Computed properties of Li3LuBr6 (R3)

This crystal was derived from Na3LuCl6 (R3; itself a constructed crystal) by replacing Cl by Br, then replacing Na by Li.

Method
r2SCAN: meta-GGA DFT (our DFT code), gave the structure
HSE06: hybrid DFT (our DFT code), at the r2SCAN geometry
PBEsol: plane-wave DFT (our DFT code), relaxed for itself

Computing times, on virtual CPUs of a shared AMD EPYC server
Method | k-points | One run
r2SCAN (our DFT code) | 4×4×4 | 42 s on 1 CPU
PBEsol (our DFT code) | 4×4×4 | 27 s on 1 CPU
rSCAN (VASP) | 4×4×4 | not given
TASK (GPAW) | 4×4×4 | not given
HSE06 (our DFT code) | 3×3×3 | 51 s on 1 CPU
HISS+SOC (our DFT code) | 3×3×3 | 2.5 min on 4 CPUs
HSE06+BSE (VASP) | 4×4×4 | not given
One run is the wall time to compute the 10-atom cell from scratch, at fixed geometry with those k-points, plus any analysis of its bands, orbitals and charges, which differs between methods. The time of a method with +BSE in its name includes its semilocal bands and screening, but not the run whose gap it borrows.

The formation energy's elemental references include the Br2 molecule.

Structure
The crystal is trigonal (R3). Its primitive cell in POSCAR format:
Li3LuBr6
1.0
3.4211 1.9752 6.3124
-3.4211 1.9752 6.3124
0 -3.9504 6.3124
Li Br Lu
3 6 1
Direct
0.9946 0.9946 0.9946
0.8011 0.8011 0.8011
0.5003 0.5003 0.5003
0.9049 0.2159 0.5804
0.2159 0.5804 0.9049
0.5804 0.9049 0.2159
0.3963 0.0865 0.719
0.0865 0.719 0.3963
0.719 0.3963 0.0865
0.3103 0.3103 0.3103

Li has 6 Br at 2.68 to 2.87 Å; Lu has 6 Br at 2.73 to 2.76 Å.

Properties
Property | r2SCAN | HSE06 | PBEsol
Band gap (eV) | 5.02 | 5.77 | 4.39
Formation energy (eV/atom) | −1.976 | n/a | −1.783
Volume per atom (Å³) | 25.59 | n/a | 24.64
Mean static permittivity | 10.9 | n/a | 10.3
Bulk modulus (GPa) | n/a | n/a | 24
Harmonic-mean hole mass (m_e) | 0.98 | n/a | 0.89

In r2SCAN the gap is indirect; the valence edge is mainly Br p; the conduction edge is mainly Lu d.

Stability
At 0 K, r2SCAN finds no imaginary vibration at the zone centre.